Relaxed structures: RbPtO6I

Biaxial strain was applied to RbPtO6I in the (11-20) plane. Positive strain is tensile. Indices refer to the conventional cell of the ordered crystal (P312). The atoms and the rest of the lattice relaxed, so that the only stress is the imposed one.

RbPtO6I (P312), relaxed in vdW-DF (SIESTA):
{"group": "P312", "cell": {"a": 5.415, "c": 6.43}, "sites": [["I", "1f", "2/3", "1/3", 0.5], ["O", "6l", 0.0048, 0.3713, 0.6745], ["Pt", "1d", "1/3", "2/3", 0.5], ["Rb", "1a", 0, 0, 0]]}

RbPtO6I (P312), -1.6% biaxial strain in the (11-20) plane, relaxed in r2SCAN (our DFT code):
{"group": "C2", "cell": {"a": 5.245, "b": 8.843, "c": 6.306, "beta": 90.55}, "sites": [["I", "2b", 0, 0.3322, 0.5], ["O", "4c", 0.1342, 0.4933, 0.6688], ["O", "4c", 0.178, 0.1865, 0.6684], ["O", "4c", 0.202, 0.82, 0.6711], ["Pt", "2b", 0, 0.6685, 0.5], ["Rb", "2a", 0, 0.9995, 0]]}

RbPtO6I (P312), -1.6% biaxial strain in the (11-20) plane, relaxed in PBEsol (our DFT code):
{"group": "C2", "cell": {"a": 5.254, "b": 8.859, "c": 6.258, "beta": 90.52}, "sites": [["I", "2b", 0, 0.3322, 0.5], ["O", "4c", 0.1342, 0.4953, 0.671], ["O", "4c", 0.1812, 0.1855, 0.6705], ["O", "4c", 0.1983, 0.8191, 0.673], ["Pt", "2b", 0, 0.6685, 0.5], ["Rb", "2a", 0, 0.9995, 0]]}

RbPtO6I (P312), -1.6% biaxial strain in the (11-20) plane, relaxed in vdW-DF (SIESTA):
{"group": "C2", "cell": {"a": 5.477, "b": 9.228, "c": 6.327, "beta": 90.66}, "sites": [["I", "2b", 0, 0.332, 0.5], ["O", "4c", 0.1336, 0.5024, 0.6768], ["O", "4c", 0.1874, 0.8154, 0.6785], ["O", "4c", 0.1939, 0.1822, 0.6769], ["Pt", "2b", 0, 0.6684, 0.5], ["Rb", "2a", 0, 0.9997, 0]]}

RbPtO6I (P312), -0.8% biaxial strain in the (11-20) plane, relaxed in r2SCAN (our DFT code):
{"group": "C2", "cell": {"a": 5.216, "b": 8.915, "c": 6.357, "beta": 90.27}, "sites": [["I", "2b", 0, 0.3328, 0.5], ["O", "4c", 0.1328, 0.493, 0.6678], ["O", "4c", 0.1757, 0.1873, 0.6676], ["O", "4c", 0.1986, 0.8197, 0.6689], ["Pt", "2b", 0, 0.6676, 0.5], ["Rb", "2a", 0, 0.9998, 0]]}

RbPtO6I (P312), -0.8% biaxial strain in the (11-20) plane, relaxed in PBEsol (our DFT code):
{"group": "C2", "cell": {"a": 5.226, "b": 8.931, "c": 6.309, "beta": 90.26}, "sites": [["I", "2b", 0, 0.3328, 0.5], ["O", "4c", 0.1328, 0.4951, 0.6699], ["O", "4c", 0.1789, 0.1862, 0.6696], ["O", "4c", 0.1951, 0.8187, 0.6709], ["Pt", "2b", 0, 0.6676, 0.5], ["Rb", "2a", 0, 0.9998, 0]]}

RbPtO6I (P312), -0.8% biaxial strain in the (11-20) plane, relaxed in vdW-DF (SIESTA):
{"group": "C2", "cell": {"a": 5.446, "b": 9.303, "c": 6.379, "beta": 90.35}, "sites": [["I", "2b", 0, 0.3327, 0.5], ["O", "4c", 0.1325, 0.5024, 0.6757], ["O", "4c", 0.1842, 0.8149, 0.6765], ["O", "4c", 0.191, 0.1827, 0.6757], ["Pt", "2b", 0, 0.6675, 0.5], ["Rb", "2a", 0, 0.9998, 0]]}

RbPtO6I (P312), +0.8% biaxial strain in the (11-20) plane, relaxed in r2SCAN (our DFT code):
{"group": "C2", "cell": {"a": 5.162, "b": 9.059, "c": 6.46, "beta": 90.26}, "sites": [["I", "2b", 0, 0.6662, 0.5], ["O", "4c", 0.1298, 0.5076, 0.3343], ["O", "4c", 0.1712, 0.8112, 0.3341], ["O", "4c", 0.1922, 0.1811, 0.3353], ["Pt", "2b", 0, 0.3342, 0.5], ["Rb", "2a", 0, 0.9998, 0]]}

RbPtO6I (P312), +0.8% biaxial strain in the (11-20) plane, relaxed in PBEsol (our DFT code):
{"group": "C2", "cell": {"a": 5.171, "b": 9.075, "c": 6.41, "beta": 90.25}, "sites": [["I", "2b", 0, 0.6662, 0.5], ["O", "4c", 0.13, 0.5053, 0.3324], ["O", "4c", 0.1743, 0.8124, 0.3321], ["O", "4c", 0.189, 0.1822, 0.3333], ["Pt", "2b", 0, 0.3342, 0.5], ["Rb", "2a", 0, 0.9998, 0]]}

RbPtO6I (P312), +0.8% biaxial strain in the (11-20) plane, relaxed in vdW-DF (SIESTA):
{"group": "C2", "cell": {"a": 5.386, "b": 9.454, "c": 6.482, "beta": 90.3}, "sites": [["I", "2b", 0, 0.666, 0.5], ["O", "4c", 0.1299, 0.4975, 0.3266], ["O", "4c", 0.1778, 0.1862, 0.3272], ["O", "4c", 0.1853, 0.8163, 0.3266], ["Pt", "2b", 0, 0.3341, 0.5], ["Rb", "2a", 0, 0.9999, 0]]}

RbPtO6I (P312), +1.6% biaxial strain in the (11-20) plane, relaxed in r2SCAN (our DFT code):
{"group": "C2", "cell": {"a": 5.136, "b": 9.131, "c": 6.511, "beta": 90.53}, "sites": [["I", "2b", 0, 0.6657, 0.5], ["O", "4c", 0.1282, 0.5078, 0.3353], ["O", "4c", 0.169, 0.8105, 0.3349], ["O", "4c", 0.1891, 0.1816, 0.3373], ["Pt", "2b", 0, 0.335, 0.5], ["Rb", "2a", 0, 0.9996, 0]]}

RbPtO6I (P312), +1.6% biaxial strain in the (11-20) plane, relaxed in PBEsol (our DFT code):
{"group": "C2", "cell": {"a": 5.146, "b": 9.147, "c": 6.461, "beta": 90.49}, "sites": [["I", "2b", 0, 0.6656, 0.5], ["O", "4c", 0.1287, 0.5055, 0.3335], ["O", "4c", 0.1722, 0.8117, 0.333], ["O", "4c", 0.1862, 0.1827, 0.3352], ["Pt", "2b", 0, 0.335, 0.5], ["Rb", "2a", 0, 0.9995, 0]]}

RbPtO6I (P312), +1.6% biaxial strain in the (11-20) plane, relaxed in vdW-DF (SIESTA):
{"group": "C2", "cell": {"a": 5.358, "b": 9.529, "c": 6.533, "beta": 90.66}, "sites": [["I", "2b", 0, 0.6655, 0.5], ["O", "4c", 0.1284, 0.4974, 0.3277], ["O", "4c", 0.1745, 0.1868, 0.329], ["O", "4c", 0.1824, 0.8158, 0.3277], ["Pt", "2b", 0, 0.3349, 0.5], ["Rb", "2a", 0, 0.9998, 0]]}

RbPtO6I (P312), +1.6% biaxial strain in the (11-20) plane, other dimensions held, relaxed in r2SCAN (our DFT code):
{"group": "C2", "cell": {"a": 5.189, "b": 9.131, "c": 6.511, "beta": 90.0}, "sites": [["I", "2b", 0, 0.3339, 0.5], ["O", "4c", 0.1295, 0.4923, 0.664], ["O", "4c", 0.1725, 0.1895, 0.6644], ["O", "4c", 0.1933, 0.8182, 0.6629], ["Pt", "2b", 0, 0.6657, 0.5], ["Rb", "2a", 0, 0.0003, 0]]}

RbPtO6I (P312), +1.6% biaxial strain in the (11-20) plane, other dimensions held, relaxed in PBEsol (our DFT code):
{"group": "C2", "cell": {"a": 5.198, "b": 9.147, "c": 6.461, "beta": 90.0}, "sites": [["I", "2b", 0, 0.3339, 0.5], ["O", "4c", 0.1298, 0.4947, 0.6659], ["O", "4c", 0.1756, 0.1882, 0.6663], ["O", "4c", 0.19, 0.8171, 0.6649], ["Pt", "2b", 0, 0.6657, 0.5], ["Rb", "2a", 0, 0.0003, 0]]}

RbPtO6I (P312), +1.6% biaxial strain in the (11-20) plane, other dimensions held, relaxed in vdW-DF (SIESTA):
{"group": "C2", "cell": {"a": 5.415, "b": 9.529, "c": 6.533, "beta": 90.0}, "sites": [["I", "2b", 0, 0.334, 0.5], ["O", "4c", 0.1304, 0.5029, 0.6716], ["O", "4c", 0.1783, 0.8131, 0.671], ["O", "4c", 0.1871, 0.1839, 0.6719], ["Pt", "2b", 0, 0.6658, 0.5], ["Rb", "2a", 0, 0.0002, 0]]}
